Relaxed point defects in NbTaK2Te4 (P-6m2)

Each is one defect in a periodic cell, named by the atoms that it adds and removes. Nearby atoms may have rearranged, and its site needn't be the most stable one. Unless it was free, the lattice is the bulk crystal's, which may come from another functional.

Ta in place of one K atom (K13Nb7Ta8Te28, charge -3, atomic moments summing to 3 μB), relaxed in r2SCAN+rVV10:
56
Lattice="7.6648 6.6379 0 -1.9162 9.9568 0 0 0 17.413" pbc="T T T"
Nb 7.644 6.627 0.022
Te -0.025 2.292 1.743
Te 1.913 5.53 1.732
Te 5.678 5.497 1.719
Te 0.063 8.809 1.743
Te 5.751 12.142 1.738
Te 1.939 12.186 1.723
Te 3.805 8.869 1.754
Ta 7.656 6.631 3.26
K 1.844 3.186 4.369
K 3.973 6.641 4.374
K -0.072 6.749 4.373
K 5.788 9.805 4.38
K 1.747 9.992 4.371
K 3.943 13.394 4.376
Te 0 4.44 7.004
Te 3.829 4.408 7.004
Te 1.941 7.74 6.999
Te 5.791 7.721 7.017
Te -0.026 11.048 7.023
Te 3.835 11.064 6.988
Te 5.757 14.413 7.016
Ta -0.002 6.65 8.749
Ta 3.857 6.635 8.749
Ta 5.747 9.939 8.743
Ta 1.912 9.955 8.745
Ta 3.847 13.273 8.746
Ta 1.909 3.302 8.752
Ta -1.91 9.95 8.773
Te -0.001 4.432 10.477
Te 3.835 4.417 10.476
Te 1.931 7.744 10.476
Te 5.754 7.746 10.5
Te 0.012 11.065 10.502
Te 3.836 11.064 10.475
Te 5.753 14.373 10.502
K 1.899 3.319 13.079
K 3.839 6.626 13.071
K 0.015 6.655 13.074
K 5.76 9.948 13.067
K 1.899 9.952 13.071
K 3.835 13.282 13.071
K 5.744 16.588 13.075
Te -0.007 2.199 15.644
Te 1.913 5.536 15.632
Te 5.741 5.537 15.644
Te -0.011 8.863 15.646
Te 3.813 8.859 15.594
Te 1.926 12.187 15.616
Te 5.767 12.154 15.604
Nb 1.945 3.328 17.371
Nb -0.019 6.617 17.376
Nb 3.803 6.696 17.373
Nb 1.944 9.988 17.363
Nb 5.689 9.952 17.363
Nb 3.874 13.248 17.364

Ta in place of one Te atom (K14Nb7Ta8Te27, charge -3), relaxed in r2SCAN+rVV10:
56
Lattice="7.6648 6.6379 0 -1.9162 9.9568 0 0 0 17.413" pbc="T T T"
Te -0.002 2.229 1.734
Te 5.739 5.542 1.722
Te 3.828 8.85 1.739
Te 1.921 12.177 1.732
Te 5.755 12.193 1.73
Te 1.893 5.511 1.755
Te 0.011 8.856 1.758
K 5.745 9.983 4.335
K 3.767 6.613 4.366
K -0.012 6.69 4.43
K 7.582 6.696 4.355
K 1.995 9.988 4.403
K 3.853 13.314 4.371
K 1.923 3.111 4.487
Te 0.019 4.35 6.927
Te 3.832 4.401 6.927
Te 5.631 7.815 6.896
Te 1.858 7.796 6.994
Te 3.924 11.16 6.965
Te 5.8 14.559 6.96
Ta 0.016 10.305 7.491
Ta 1.933 3.018 8.531
Ta -0.06 6.582 8.692
Ta 3.827 6.65 8.71
Ta 5.749 9.946 8.727
Ta 3.896 13.363 8.694
Ta 7.355 6.811 8.786
Ta 2.253 9.943 8.832
Te 3.772 4.358 10.345
Te 0.044 10.902 10.345
Te 0.087 4.337 10.391
Te 1.89 7.654 10.448
Te 5.747 14.46 10.44
Te 4.003 11.232 10.537
Te 5.563 7.843 10.613
K 1.992 9.929 12.945
K 0 0.042 12.982
K 1.937 3.219 12.95
K -0.048 6.591 12.971
K 3.763 6.554 13.039
K 3.81 13.383 13.031
K 5.791 10.021 13.078
Te 0.005 2.212 15.631
Te 1.897 5.509 15.624
Te 5.751 5.56 15.646
Te 3.825 8.85 15.634
Te 0.002 8.856 15.605
Te 1.918 12.167 15.625
Te 5.753 12.191 15.642
Nb 1.911 3.313 17.389
Nb 3.8 6.64 17.39
Nb 0.013 6.662 17.385
Nb -1.89 9.968 17.397
Nb 1.893 9.955 17.388
Nb 5.749 9.966 17.384
Nb 3.832 13.29 17.378

Ta in place of one Te atom (K14Nb7Ta8Te27, charge -2, atomic moments summing to 0.5 μB), relaxed in r2SCAN+rVV10:
56
Lattice="7.6648 6.6379 0 -1.9162 9.9568 0 0 0 17.413" pbc="T T T"
Te -0.002 2.226 1.731
Te 5.74 5.546 1.735
Te 3.822 8.848 1.734
Te 0.005 8.859 1.749
Te 1.918 12.172 1.743
Te 5.741 12.191 1.737
Te 1.888 5.507 1.756
K 5.747 9.991 4.333
K 3.762 6.607 4.368
K -0.012 6.681 4.424
K 7.619 6.709 4.365
K 1.99 9.993 4.419
K 3.861 13.321 4.382
K 1.926 3.098 4.499
Te 0.012 4.352 6.916
Te 3.836 4.401 6.923
Te 5.631 7.816 6.876
Te 1.862 7.792 6.989
Te 3.93 11.159 6.956
Te 5.805 14.562 6.958
Ta 0.02 10.312 7.484
Ta 1.925 3.024 8.518
Ta -0.053 6.582 8.687
Ta 3.837 6.646 8.7
Ta 5.751 9.94 8.718
Ta 3.894 13.356 8.686
Ta 7.355 6.821 8.772
Ta 2.257 9.943 8.82
Te 3.774 4.358 10.337
Te 0.047 10.907 10.337
Te 0.082 4.335 10.382
Te 1.895 7.655 10.439
Te 5.75 14.463 10.427
Te 4.006 11.225 10.532
Te 5.563 7.839 10.605
K 1.937 3.225 12.948
K 1.992 9.925 12.944
K 0.005 0.042 12.982
K -0.053 6.595 12.965
K 3.761 6.551 13.034
K 3.811 13.383 13.019
K 5.793 10.017 13.076
Te 0.003 2.216 15.646
Te 1.889 5.514 15.637
Te 3.827 8.841 15.645
Te 0.003 8.854 15.627
Te 1.915 12.168 15.632
Te 5.742 5.555 15.653
Te 5.738 12.194 15.652
Nb 0.011 0.01 17.4
Nb 1.92 3.317 17.397
Nb 3.803 6.632 17.403
Nb -0.002 6.652 17.4
Nb 1.911 9.965 17.393
Nb 5.744 9.974 17.396
Nb 3.819 13.291 17.397

Nb in place of one K atom (K13Nb8Ta7Te28, charge +2, atomic moments summing to 1.7 μB), loosely relaxed in r2SCAN+rVV10:
56
Lattice="7.6648 6.6379 0 -1.9162 9.9568 0 0 0 17.413" pbc="T T T"
Nb 1.929 3.319 0.025
Nb -0.022 6.629 0.034
Nb 3.816 6.655 0.039
Nb 1.911 9.981 0.031
Nb 5.737 9.969 0.033
Nb 3.829 13.257 0.026
Nb 7.652 6.642 0.066
Te 0.006 2.239 1.778
Te 1.901 5.521 1.776
Te 5.723 5.503 1.76
Te -0.001 8.842 1.776
Te 3.819 8.862 1.775
Te 1.912 12.175 1.777
Te 5.74 12.163 1.776
Nb 7.636 6.616 3.502
K 1.889 3.279 4.388
K 3.862 6.632 4.368
K -0.03 6.684 4.381
K 5.76 9.928 4.386
K 1.87 9.977 4.385
K 3.874 13.311 4.383
Te 3.823 4.415 6.944
Te 1.957 7.746 6.95
Te 5.821 7.693 6.912
Te -0.041 11.028 6.934
Te 5.766 14.433 6.929
Te 0 4.457 6.965
Te 3.837 11.08 6.963
Ta 1.912 3.288 8.673
Ta 3.879 6.625 8.67
Ta 0.014 6.684 8.686
Ta -1.909 9.925 8.71
Ta 1.89 9.948 8.673
Ta 5.757 9.905 8.663
Ta 3.844 13.326 8.676
Te 0.001 4.435 10.401
Te 3.828 4.422 10.418
Te 1.957 7.746 10.419
Te 5.765 7.733 10.434
Te 0.004 11.06 10.435
Te 3.84 11.072 10.387
Te 5.761 14.372 10.448
K 1.922 9.951 13.049
K 5.751 9.963 13.045
K 1.901 3.323 13.053
K 0.016 6.642 13.054
K 3.84 6.632 13.063
K -1.914 9.952 13.068
K 3.823 13.276 13.051
Te -0.008 2.208 15.705
Te 1.908 5.535 15.697
Te 5.737 5.53 15.707
Te -0.011 8.849 15.709
Te 3.823 8.853 15.695
Te 1.908 12.167 15.678
Te 5.745 12.164 15.683

Nb in place of one K atom (K13Nb8Ta7Te28, charge -2, atomic moments summing to 2.9 μB), loosely relaxed in r2SCAN+rVV10:
56
Lattice="7.6648 6.6379 0 -1.9162 9.9568 0 0 0 17.413" pbc="T T T"
Nb 7.642 6.631 0.069
Te 1.916 5.529 1.737
Te 5.684 5.496 1.747
Te 5.748 12.146 1.744
Te 1.938 12.184 1.733
Te -0.023 2.288 1.766
Te 0.058 8.814 1.77
Te 3.811 8.865 1.758
Nb 7.656 6.633 3.405
K 1.865 3.225 4.357
K 3.934 6.642 4.363
K -0.052 6.716 4.364
K 5.772 9.841 4.371
K 1.795 9.986 4.361
K 3.921 13.361 4.367
Te -0.001 4.437 6.987
Te 3.83 4.408 6.984
Te 1.937 7.745 6.986
Te 5.788 7.722 6.994
Te -0.034 11.041 6.99
Te 3.834 11.064 6.975
Te 5.757 14.421 6.993
Ta 1.911 3.298 8.722
Ta -0.002 6.647 8.724
Ta 3.852 6.629 8.722
Ta 5.747 9.942 8.722
Ta 1.908 9.96 8.721
Ta 3.845 13.275 8.721
Ta -1.913 9.951 8.755
Te 0.004 4.43 10.455
Te 3.833 4.416 10.456
Te 1.932 7.746 10.454
Te 5.748 7.746 10.476
Te 0.01 11.066 10.479
Te 3.835 11.064 10.455
Te 5.754 14.371 10.478
K 1.898 3.315 13.08
K 3.839 6.623 13.072
K 0.015 6.656 13.075
K 1.9 9.951 13.072
K 5.762 9.951 13.068
K 3.833 13.284 13.073
K 5.744 16.588 13.063
Te 1.915 5.534 15.649
Te 3.817 8.858 15.613
Te 1.924 12.182 15.632
Te 5.765 12.159 15.623
Te -0.007 2.185 15.666
Te 5.757 5.543 15.667
Te -0.023 8.87 15.67
Nb 1.939 3.321 17.387
Nb -0.017 6.627 17.395
Nb 3.818 6.687 17.389
Nb 1.939 9.981 17.381
Nb 5.702 9.951 17.38
Nb 3.866 13.259 17.38

Nb in place of one K atom (K13Nb8Ta7Te28, charge -4), loosely relaxed in r2SCAN+rVV10:
56
Lattice="7.6648 6.6379 0 -1.9162 9.9568 0 0 0 17.413" pbc="T T T"
Te 1.917 5.53 1.743
Te 3.814 8.87 1.749
Te 1.935 12.186 1.737
Te 5.758 12.168 1.748
Te -0.012 2.199 1.797
Te 5.792 5.539 1.777
Te -0.055 8.872 1.822
Nb 7.596 6.679 3.43
K 1.825 9.966 4.347
K 1.89 3.275 4.361
K 3.938 6.639 4.35
K -0.057 6.734 4.361
K 5.771 9.869 4.354
K 3.897 13.336 4.372
Te -0.058 11.018 6.945
Te -0.011 4.436 6.982
Te 3.813 4.405 6.999
Te 1.929 7.731 6.989
Te 5.807 7.701 6.959
Te 3.826 11.049 6.977
Te 5.745 14.425 6.974
Ta 1.877 3.247 8.722
Ta 3.877 6.647 8.724
Ta -0.028 6.656 8.728
Ta 5.756 9.909 8.716
Ta 1.871 9.962 8.72
Ta 3.855 13.267 8.724
Ta -1.902 9.955 8.755
Te 3.813 4.41 10.44
Te 3.829 11.043 10.45
Te -0.011 4.424 10.459
Te 1.926 7.741 10.454
Te 5.757 7.739 10.495
Te 0 11.048 10.507
Te 5.741 14.371 10.497
K 1.914 3.332 13.084
K 0.024 6.647 13.075
K 3.834 6.628 13.073
K 1.929 9.948 13.083
K -1.916 9.954 13.096
K 5.753 9.957 13.077
K 3.827 13.265 13.063
Te 0.009 2.222 15.646
Te 5.744 5.526 15.637
Te 0 8.855 15.644
Te 3.832 8.856 15.641
Te 1.933 12.179 15.632
Te 5.777 12.165 15.619
Te 1.931 5.549 15.651
Nb 1.939 3.318 17.378
Nb 7.646 6.639 17.371
Nb -0.01 6.654 17.397
Nb 3.857 6.656 17.411
Nb 1.9 9.987 17.384
Nb 5.748 9.966 17.399
Nb 3.868 13.277 17.382

Nb in place of one K atom (K13Nb8Ta7Te28, charge +1, atomic moments summing to 2.3 μB), loosely relaxed in r2SCAN+rVV10:
56
Lattice="7.6648 6.6379 0 -1.9162 9.9568 0 0 0 17.413" pbc="T T T"
Nb 1.93 3.328 0.016
Nb -0.018 6.629 0.021
Nb 7.654 6.647 0.048
Nb 3.809 6.659 0.022
Nb 1.915 9.981 0.014
Nb 5.735 9.979 0.019
Nb 3.825 13.264 0.016
Te 5.715 5.515 1.743
Te 0.002 2.247 1.76
Te 1.903 5.531 1.774
Te 0.009 8.842 1.76
Te 3.818 8.863 1.765
Te 1.912 12.172 1.769
Te 5.738 12.169 1.769
Nb 7.636 6.622 3.452
K 1.888 3.266 4.4
K 3.88 6.637 4.395
K -0.043 6.705 4.399
K 5.766 9.901 4.392
K 1.854 9.973 4.398
K 3.884 13.331 4.4
Te 0.009 4.444 6.968
Te 3.829 4.401 6.97
Te 1.945 7.743 6.974
Te 5.811 7.709 6.956
Te -0.045 11.027 6.955
Te 3.845 11.062 6.963
Te 5.758 14.427 6.968
Ta 1.905 3.284 8.689
Ta 3.869 6.62 8.684
Ta 0.002 6.653 8.694
Ta -1.908 9.939 8.731
Ta 5.77 9.938 8.682
Ta 1.903 9.96 8.684
Ta 3.853 13.274 8.69
Te 0.011 4.429 10.423
Te 3.837 4.411 10.419
Te 1.941 7.746 10.417
Te 5.76 7.743 10.439
Te 0.014 11.059 10.448
Te 3.843 11.057 10.412
Te 5.759 14.368 10.452
K 1.91 3.321 13.042
K 0.014 6.643 13.04
K 3.835 6.631 13.041
K 1.922 9.944 13.04
K 5.755 9.961 13.038
K 3.821 13.273 13.037
K 7.662 6.635 13.051
Te -0.007 2.216 15.691
Te 1.905 5.536 15.681
Te 5.733 5.536 15.691
Te -0.012 8.851 15.693
Te 3.827 8.856 15.678
Te 1.908 12.17 15.666
Te 5.741 12.173 15.67

Nb in place of one K atom (K13Nb8Ta7Te28, charge -1, atomic moments summing to 3.7 μB), loosely relaxed in r2SCAN+rVV10:
56
Lattice="7.6648 6.6379 0 -1.9162 9.9568 0 0 0 17.413" pbc="T T T"
Nb 7.659 6.643 0.051
Te 1.927 12.175 1.743
Te 5.738 12.154 1.746
Te -0.009 2.273 1.757
Te 1.911 5.533 1.753
Te 5.695 5.502 1.753
Te 0.039 8.819 1.752
Te 3.816 8.862 1.751
Nb -0.001 0.002 3.456
K 1.873 3.233 4.385
K 3.927 6.645 4.382
K -0.051 6.711 4.385
K 5.774 9.859 4.386
K 1.808 9.978 4.377
K 3.907 13.352 4.387
Te 0.001 4.439 6.984
Te 3.83 4.411 6.981
Te 1.94 7.745 6.982
Te 5.798 7.717 6.986
Te -0.037 11.036 6.985
Te 3.838 11.063 6.969
Te 5.756 14.429 6.988
Ta 1.911 3.294 8.714
Ta -0.003 6.65 8.716
Ta 3.856 6.631 8.714
Ta 5.75 9.939 8.712
Ta 1.91 9.961 8.712
Ta 3.847 13.276 8.712
Ta -1.912 9.951 8.754
Te 0.004 4.431 10.444
Te 3.834 4.418 10.444
Te 1.934 7.747 10.444
Te 3.839 11.063 10.444
Te 5.749 7.748 10.471
Te 0.015 11.063 10.472
Te 5.753 14.371 10.472
K 1.903 3.32 13.052
K 0.011 6.647 13.051
K 3.836 6.625 13.053
K 1.912 9.946 13.054
K -1.917 9.955 13.054
K 5.761 9.958 13.052
K 3.823 13.282 13.054
Te 1.91 5.532 15.649
Te 3.821 8.855 15.635
Te 1.91 12.175 15.637
Te 5.749 12.164 15.635
Te -0.004 2.197 15.675
Te 5.753 5.542 15.675
Te -0.021 8.854 15.675
Nb 1.935 3.328 17.4
Nb -0.015 6.619 17.4
Nb 3.815 6.667 17.398
Nb 1.923 9.977 17.393
Nb 5.72 9.962 17.392
Nb 3.841 13.259 17.39

Nb in place of one K atom (K13Nb8Ta7Te28, charge -3, atomic moments summing to 0.8 μB), loosely relaxed in r2SCAN+rVV10:
56
Lattice="7.6648 6.6379 0 -1.9162 9.9568 0 0 0 17.413" pbc="T T T"
Nb 7.654 6.632 0.021
Te 1.912 5.522 1.74
Te 3.799 8.874 1.745
Te 5.759 12.147 1.742
Te 1.953 12.198 1.732
Te -0.033 2.25 1.76
Te 5.708 5.532 1.758
Te 0.039 8.824 1.783
Nb 7.646 6.63 3.378
K 1.858 3.21 4.358
K 3.933 6.646 4.359
K -0.051 6.727 4.364
K 5.775 9.839 4.359
K 1.799 9.985 4.36
K 3.913 13.364 4.364
Te -0.006 4.434 6.998
Te 3.819 4.404 6.991
Te 1.934 7.739 6.996
Te 5.786 7.718 6.989
Te -0.018 11.046 7.002
Te 3.834 11.058 6.985
Te 5.754 14.41 6.99
Ta 1.903 3.293 8.744
Ta -0.008 6.646 8.738
Ta 3.857 6.632 8.733
Ta 5.744 9.931 8.736
Ta 1.909 9.955 8.739
Ta 3.842 13.276 8.73
Ta -1.912 9.951 8.752
Te -0.006 4.429 10.468
Te 3.829 4.417 10.465
Te 1.93 7.738 10.466
Te 5.752 7.739 10.487
Te 0.008 11.057 10.493
Te 3.835 11.066 10.466
Te 5.747 14.374 10.485
K 1.906 3.317 13.079
K 0.011 6.648 13.073
K 3.835 6.629 13.077
K 7.658 6.634 13.079
K 5.756 9.946 13.075
K 1.91 9.954 13.075
K 3.836 13.288 13.071
Te 1.92 5.531 15.639
Te 5.751 5.551 15.649
Te -0.02 8.866 15.645
Te 3.813 8.862 15.62
Te 1.944 12.192 15.621
Te 5.769 12.155 15.613
Te 0 2.195 15.651
Nb 1.947 3.31 17.371
Nb -0.012 6.632 17.378
Nb 3.817 6.677 17.388
Nb 1.904 9.999 17.368
Nb 5.712 9.952 17.372
Nb 3.884 13.276 17.369

Nb in place of one Te atom (K14Nb8Ta7Te27, charge -3), relaxed in r2SCAN+rVV10:
56
Lattice="7.6648 6.6379 0 -1.9162 9.9568 0 0 0 17.413" pbc="T T T"
Te -0.001 2.228 1.732
Te 5.739 5.545 1.722
Te 3.827 8.851 1.739
Te 1.92 12.178 1.73
Te 5.756 12.195 1.729
Te 1.894 5.517 1.756
Te 0.012 8.858 1.762
K 5.748 9.979 4.331
K 3.77 6.609 4.368
K -0.014 6.69 4.432
K 7.583 6.696 4.357
K 1.989 9.99 4.408
K 3.843 13.309 4.367
K 1.921 3.126 4.475
Te 0.023 4.351 6.924
Te 3.826 4.392 6.934
Te 5.63 7.813 6.898
Te 1.868 7.795 6.991
Te 3.932 11.156 6.96
Te 5.785 14.544 6.952
Nb 0.014 10.255 7.506
Ta 1.922 3.033 8.545
Ta -0.061 6.583 8.686
Ta 3.824 6.643 8.714
Ta 5.762 9.95 8.728
Ta 3.889 13.351 8.698
Ta 7.36 6.819 8.78
Ta 2.262 9.956 8.82
Te 0.047 10.907 10.343
Te 0.088 4.347 10.4
Te 3.769 4.355 10.351
Te 1.889 7.666 10.443
Te 5.742 14.464 10.434
Te 4.007 11.224 10.541
Te 5.566 7.836 10.608
K 1.99 9.93 12.947
K 0.002 0.041 12.979
K 1.937 3.216 12.954
K -0.05 6.599 12.969
K 3.759 6.556 13.037
K 3.811 13.381 13.032
K 5.793 10.015 13.083
Te 0.007 2.21 15.633
Te 1.897 5.512 15.623
Te 5.751 5.562 15.645
Te 0.003 8.858 15.602
Te 3.823 8.851 15.636
Te 1.918 12.169 15.626
Te 5.754 12.193 15.643
Nb 1.91 3.319 17.39
Nb 3.799 6.64 17.39
Nb 0.014 6.667 17.385
Nb -1.888 9.965 17.397
Nb 1.89 9.955 17.388
Nb 5.75 9.968 17.384
Nb 3.833 13.293 17.378

Nb in place of one Te atom (K14Nb8Ta7Te27, charge -2, atomic moments summing to 0.6 μB), relaxed in r2SCAN+rVV10:
56
Lattice="7.6648 6.6379 0 -1.9162 9.9568 0 0 0 17.413" pbc="T T T"
Te -0.002 2.225 1.731
Te 5.74 5.546 1.735
Te 3.822 8.85 1.736
Te 0.005 8.862 1.749
Te 1.917 12.172 1.742
Te 5.742 12.191 1.737
Te 1.889 5.51 1.756
K 5.754 9.988 4.331
K 3.766 6.604 4.369
K -0.011 6.686 4.425
K 7.624 6.707 4.369
K 1.983 9.997 4.428
K 3.85 13.317 4.377
K 1.927 3.115 4.485
Te 0.019 4.353 6.914
Te 3.829 4.391 6.93
Te 5.631 7.816 6.878
Te 3.941 11.158 6.949
Te 1.874 7.79 6.986
Te 5.789 14.544 6.952
Nb 0.013 10.259 7.497
Ta 1.916 3.037 8.535
Ta -0.054 6.584 8.681
Ta 3.836 6.639 8.704
Ta 5.765 9.946 8.717
Ta 3.884 13.342 8.691
Ta 7.359 6.826 8.768
Ta 2.263 9.963 8.802
Te 3.769 4.354 10.344
Te 0.046 10.909 10.336
Te 0.085 4.347 10.39
Te 1.895 7.673 10.429
Te 5.743 14.464 10.422
Te 4.009 11.216 10.536
Te 5.568 7.837 10.599
K 1.99 9.927 12.947
K 0.005 0.039 12.981
K 1.934 3.222 12.953
K -0.051 6.605 12.963
K 3.758 6.554 13.029
K 3.811 13.379 13.02
K 5.796 10.014 13.079
Te 0.004 2.215 15.647
Te 1.89 5.516 15.637
Te 3.827 8.842 15.645
Te 0.003 8.856 15.627
Te 1.915 12.17 15.632
Te 5.742 5.555 15.653
Te 5.739 12.194 15.652
Nb 0.011 0.009 17.4
Nb 1.919 3.319 17.398
Nb 3.804 6.634 17.403
Nb -0.001 6.654 17.4
Nb 1.911 9.966 17.393
Nb 5.744 9.974 17.396
Nb 3.819 13.292 17.396

Te in place of one K atom (K13Nb7Ta7Te29, charge -1), loosely relaxed in r2SCAN+rVV10:
56
Lattice="7.6648 6.6379 0 -1.9162 9.9568 0 0 0 17.413" pbc="T T T"
Te 0.047 2.215 1.619
Te 5.85 5.58 1.586
Te 0.044 8.875 1.608
Te 1.927 5.541 1.73
Te 3.835 8.893 1.721
Te 5.794 12.14 1.719
Te 1.934 12.185 1.7
Te 7.116 6.258 4.238
K 1.764 3.135 4.356
K 3.849 6.61 4.381
K -0.167 6.858 4.351
K 5.859 9.671 4.352
K 1.654 9.947 4.351
K 3.849 13.241 4.365
Te -0.013 4.442 7.006
Te 3.816 4.405 7
Te 1.912 7.745 7.016
Te 3.831 11.041 6.98
Te 5.749 7.748 7.099
Te -0.045 11.045 7.052
Te 5.754 14.395 7.095
Ta 1.905 3.305 8.745
Ta 1.91 9.962 8.744
Ta 3.828 13.256 8.741
Ta 0 6.629 8.768
Ta 3.823 6.623 8.756
Ta 7.655 6.633 8.812
Ta 5.737 9.965 8.762
Te 0.005 4.417 10.484
Te 3.834 4.415 10.471
Te 1.92 7.755 10.481
Te 5.727 7.757 10.514
Te 0.015 11.071 10.505
Te 3.823 11.067 10.475
Te 5.742 14.359 10.514
K 1.952 3.343 13.045
K 0.026 6.62 13.042
K 3.836 6.639 13.046
K 1.954 9.974 13.045
K 5.752 9.983 13.038
K -1.906 9.961 13.051
K 3.841 13.28 13.052
Te 0.035 2.267 15.566
Te 5.757 5.539 15.609
Te 1.955 5.562 15.622
Te 0.063 8.841 15.564
Te 3.87 8.859 15.604
Te 1.956 12.2 15.617
Te 5.778 12.18 15.612
Nb 1.948 3.357 17.347
Nb -1.843 9.996 17.269
Nb 1.959 9.98 17.332
Nb 5.779 9.965 17.349
Nb 0.034 6.644 17.351
Nb 3.853 6.69 17.383
Nb 3.888 13.273 17.378

Te in place of one K atom (K13Nb7Ta7Te29, charge -3), relaxed in r2SCAN+rVV10:
56
Lattice="7.6648 6.6379 0 -1.9162 9.9568 0 0 0 17.413" pbc="T T T"
Te -0.007 2.205 1.592
Te 5.74 5.52 1.585
Te -0.01 8.849 1.588
Te 1.912 5.527 1.729
Te 3.804 8.851 1.697
Te 5.747 12.141 1.691
Te 1.92 12.184 1.69
Te 7.658 6.634 4.332
K -0.135 6.892 4.346
K 5.866 9.691 4.343
K 1.633 9.967 4.342
K 3.981 13.503 4.344
K 1.749 3.077 4.351
K 4.106 6.609 4.354
Te -0.006 4.438 7.019
Te 3.825 4.404 7.022
Te 1.938 7.733 7.014
Te 3.831 11.057 6.981
Te 5.748 7.74 7.108
Te 0.011 11.066 7.113
Te 5.748 14.373 7.104
Ta 1.914 3.325 8.795
Ta 0.005 6.627 8.788
Ta 3.824 6.627 8.792
Ta -1.913 9.949 8.823
Ta 1.941 9.945 8.782
Ta 5.729 9.963 8.779
Ta 3.829 13.242 8.782
Te -0.009 4.421 10.508
Te 3.843 4.415 10.507
Te 1.915 7.741 10.509
Te 5.739 7.755 10.532
Te 0.027 11.064 10.531
Te 3.834 11.058 10.513
Te 5.745 14.359 10.532
K 1.921 3.325 13.043
K -0.001 6.622 13.045
K 3.819 6.634 13.043
K 1.921 9.946 13.053
K 5.744 9.961 13.052
K 3.825 13.257 13.052
K 5.747 16.589 13.052
Te -0.001 2.23 15.557
Te 1.908 5.529 15.578
Te 5.712 5.515 15.558
Te 0.008 8.827 15.559
Te 3.826 8.843 15.579
Te 1.904 12.169 15.58
Te 5.752 12.165 15.581
Nb 1.917 3.342 17.32
Nb 0.011 6.619 17.327
Nb 3.801 6.641 17.322
Nb 7.654 6.636 17.268
Nb 1.92 9.96 17.311
Nb 5.734 9.956 17.312
Nb 3.829 13.257 17.309

Te in place of one K atom (K13Nb7Ta7Te29, charge -2, atomic moments summing to 0.7 μB), relaxed in r2SCAN+rVV10:
56
Lattice="7.6648 6.6379 0 -1.9162 9.9568 0 0 0 17.413" pbc="T T T"
Te -0.003 2.218 1.598
Te 5.744 5.526 1.599
Te 0.007 8.842 1.594
Te 1.914 5.53 1.731
Te 3.811 8.85 1.698
Te 5.752 12.145 1.697
Te 1.927 12.185 1.699
Te 7.652 6.637 4.334
K -0.119 6.869 4.348
K 5.856 9.717 4.341
K 1.653 9.967 4.341
K 3.968 13.481 4.344
K 1.768 3.102 4.352
K 4.081 6.615 4.356
Te -0.009 4.436 7.011
Te 3.821 4.403 7.013
Te 1.932 7.729 7.009
Te 3.827 11.059 6.977
Te 5.738 7.74 7.104
Te -0.003 11.059 7.1
Te 5.745 14.366 7.1
Ta 1.907 3.319 8.775
Ta 0.003 6.622 8.776
Ta 3.819 6.62 8.778
Ta 1.932 9.941 8.765
Ta 5.728 9.963 8.767
Ta 3.822 13.242 8.77
Ta 5.743 16.58 8.813
Te -0.01 4.416 10.498
Te 3.834 4.412 10.495
Te 1.914 7.739 10.498
Te 5.733 7.752 10.52
Te 0.019 11.061 10.517
Te 3.827 11.053 10.497
Te 5.742 14.354 10.521
K 1.921 3.321 13.045
K 0 6.621 13.046
K 3.819 6.631 13.045
K 1.921 9.948 13.052
K 5.741 9.962 13.051
K 3.824 13.258 13.052
K 5.747 16.59 13.052
Te 0.002 2.233 15.571
Te 1.911 5.529 15.588
Te 5.722 5.522 15.574
Te 0.014 8.832 15.572
Te 3.828 8.843 15.588
Te 1.913 12.173 15.592
Te 5.752 12.165 15.59
Nb 0 0.003 17.286
Nb 1.925 3.343 17.334
Nb 0.011 6.618 17.334
Nb 3.805 6.641 17.334
Nb 1.928 9.967 17.325
Nb 5.734 9.96 17.325
Nb 3.837 13.264 17.327

Te in place of one Ta atom (K14Nb7Ta6Te29, charge +1), relaxed in r2SCAN+rVV10:
56
Lattice="7.6648 6.6379 0 -1.9162 9.9568 0 0 0 17.413" pbc="T T T"
Nb 1.869 3.348 -0.002
Nb 7.634 6.66 -0.002
Nb 1.872 9.963 -0.002
Nb 5.734 9.976 -0.002
Nb 3.799 13.303 -0.002
Te 1.898 5.569 1.732
Te -0.049 8.862 1.749
Te 3.81 8.876 1.734
Te 1.865 12.178 1.724
Te 5.715 12.184 1.737
Te -0.027 2.22 1.754
Te 5.727 5.553 1.753
K 3.728 13.249 4.244
K 1.918 3.413 4.27
K -0.016 6.606 4.286
K 3.826 6.716 4.316
K 1.892 9.933 4.269
K 5.748 9.965 4.309
K 7.653 6.639 4.43
Te 1.828 7.753 6.936
Te 3.815 10.993 6.885
Te 0.218 11.303 6.896
Te 5.636 14.028 6.858
Te 0.011 4.339 6.978
Te 3.923 4.561 6.969
Te 5.687 7.797 6.97
Ta 2.072 3.449 8.704
Ta -0.035 6.525 8.705
Ta 3.748 6.76 8.704
Te -1.018 9.388 8.704
Ta 1.988 9.992 8.705
Ta 5.663 9.974 8.705
Ta 3.728 13.097 8.705
Te 0.011 4.339 10.431
Te 3.923 4.561 10.44
Te 5.687 7.796 10.439
Te 1.829 7.753 10.474
Te 3.815 10.993 10.525
Te 0.218 11.303 10.513
Te 5.637 14.028 10.551
K 7.653 6.639 12.979
K 1.918 3.413 13.139
K -0.015 6.606 13.124
K 3.826 6.716 13.094
K 1.891 9.933 13.141
K 5.749 9.965 13.101
K 3.728 13.25 13.166
Te -0.026 2.22 15.656
Te 1.898 5.568 15.677
Te 5.727 5.553 15.658
Te -0.049 8.862 15.66
Te 3.81 8.876 15.676
Te 1.865 12.178 15.686
Te 5.714 12.184 15.672
Nb -0.033 6.664 17.411
Nb 3.825 6.667 17.411
